La2Lu2SiGeO (P4/mmm)

This crystal was derived from La2Y2Ge2O (I4/mmm; itself a constructed crystal) by replacing Y by Lu, then making a 2 + 2 superlattice of Ge and Si (001) planes (on the ordered crystal's own axes).

Method
Structure relaxed by r2SCAN in our DFT code. Relaxed separately: the hybrid HSE06 (our DFT code), PBEsol (our DFT code) and the machine-learned potential SevenNet-l3i5.

Computing times, on virtual CPUs of a shared AMD EPYC server
Method | k-points | One run
r2SCAN (our DFT code) | 7×7×2 | 94 s on 1 CPU
r2SCAN (VASP) | 7×7×2 | not given
PBEsol (our DFT code) | 7×7×2 | 62 s on 1 CPU
r2SCAN (our DFT code, second run) | 7×7×2 | 65 s on 1 CPU
HSE06 (our DFT code) | 7×7×2 | 66 s on 8 CPUs
HSE12s (our DFT code) | 7×7×2 | 1.7 min on 8 CPUs
SevenNet-l3i5 | n/a | under 1 s on 1 CPU
One run is the wall time to compute the 14-atom cell from scratch, at fixed geometry with those k-points, plus any analysis of its bands, orbitals and charges, which differs between methods.

HSE06 tends to make a metal's bands too wide and its moments too large, so a GGA is often nearer to measurement. The density of states is a broadened average over interpolated bands, and can be 20% or more from the value at the Fermi level itself. The k-mesh alone can make changes of about 3% in the density of states, so its trend here is hardly resolved.

Structure
data_La2Lu2SiGeO
_symmetry_space_group_name_H-M 'P4/mmm'
_symmetry_Int_Tables_number 123
_cell_length_a 4.478
_cell_length_b 4.478
_cell_length_c 16.208
_cell_angle_alpha 90
_cell_angle_beta 90
_cell_angle_gamma 90
loop_
_atom_site_label
_atom_site_fract_x
_atom_site_fract_y
_atom_site_fract_z
O1 0 0 0
O2 0.5 0.5 0.5
Si1 0 0 0.3757
Ge1 0.5 0.5 0.1257
Lu1 0 0.5 0
Lu2 0 0.5 0.5
La1 0 0 0.1767
La2 0.5 0.5 0.3263

Properties
Method | Formation energy (eV/atom) | Volume per atom (Å³) | Bulk modulus (GPa) | Density of states within 0.4 eV of E_F (states/eV per atom)
r2SCAN | −1.535 | 23.21 | n/a | 0.70
HSE06 | −1.483 | 23.36 | n/a | 0.60
PBEsol | −1.426 | 22.43 | n/a | 0.73
SevenNet-l3i5 | −1.452 | 23.21 | 94 | n/a

It has no band gap in r2SCAN, and the states at the Fermi level are mainly La d and Lu d. It has none in HSE06 or HSE12s either.

Stability
At 0 K, SevenNet-l3i5 finds no imaginary vibration in a supercell of 56 atoms.